Computed properties of Cd3SiS (P3m1)

Cd3SiS was modelled from Ca3SiSe (P3m1; itself a randomly generated crystal) by replacing Se by S, then replacing Ca by Cd.

Method
r2SCAN: meta-GGA DFT (our DFT code), gave the structure
PBEsol: plane-wave DFT (GPAW), relaxed for itself
MACE-MPA-0: machine-learned potential, relaxed for itself

Computing times, on virtual CPUs of a shared Intel Xeon (Granite Rapids) server
Method | k-points | One run
r2SCAN (our DFT code) | 9×9×5 | 40 s on 1 CPU
r2SCAN (VASP) | 9×9×5 | not given
PBEsol (GPAW) | 9×9×5 | not given
r2SCAN+SOC (our DFT code) | 9×9×5 | 5 min on 1 CPU
HSE06 (VASP) | 5×5×3 | not given
MACE-MPA-0 | n/a | under 1 s on 1 CPU
One run is the wall time to compute the 5-atom cell from scratch, at fixed geometry with those k-points, plus any analysis of its bands, orbitals and charges, which differs between methods.

The cell's proportions changed by 58% as it relaxed. A machine-learned potential finds that this structure, once disturbed, distorts and gains at least 117 meV per atom. The density of states is a broadened average over interpolated bands, and can be 20% or more from the value at the Fermi level itself. The formation energy's elemental references include the S8 molecule.

Structure
The crystal is trigonal (P3m1). Its primitive cell in JSON:
{"lattice_angstrom": [[3.657, 0.0, 0.0], [-1.8285, 3.1671, 0.0], [0.0, 0.0, 9.3253]], "species": ["Si", "Cd", "Cd", "Cd", "S"], "fractional": [[0.0, 0.0, 0.3394], [0.6667, 0.3333, 0.1404], [0.3333, 0.6667, 0.5393], [0.6667, 0.3333, 0.7755], [0.3333, 0.6667, 0.9577]]}

Properties
Property | r2SCAN | PBEsol | MACE-MPA-0
Formation energy (eV/atom) | 0.056 | 0.081 | 0.085
Volume per atom (Å³) | 21.60 | 20.66 | 22.53
Density of states at E_F (states/eV per atom) | 0.39 | 0.38 | n/a

It has no band gap in r2SCAN.

Stability
At 0 K, MACE-MPA-0 finds almost no stiffness against one strain. In r2SCAN it is unstable against its elements.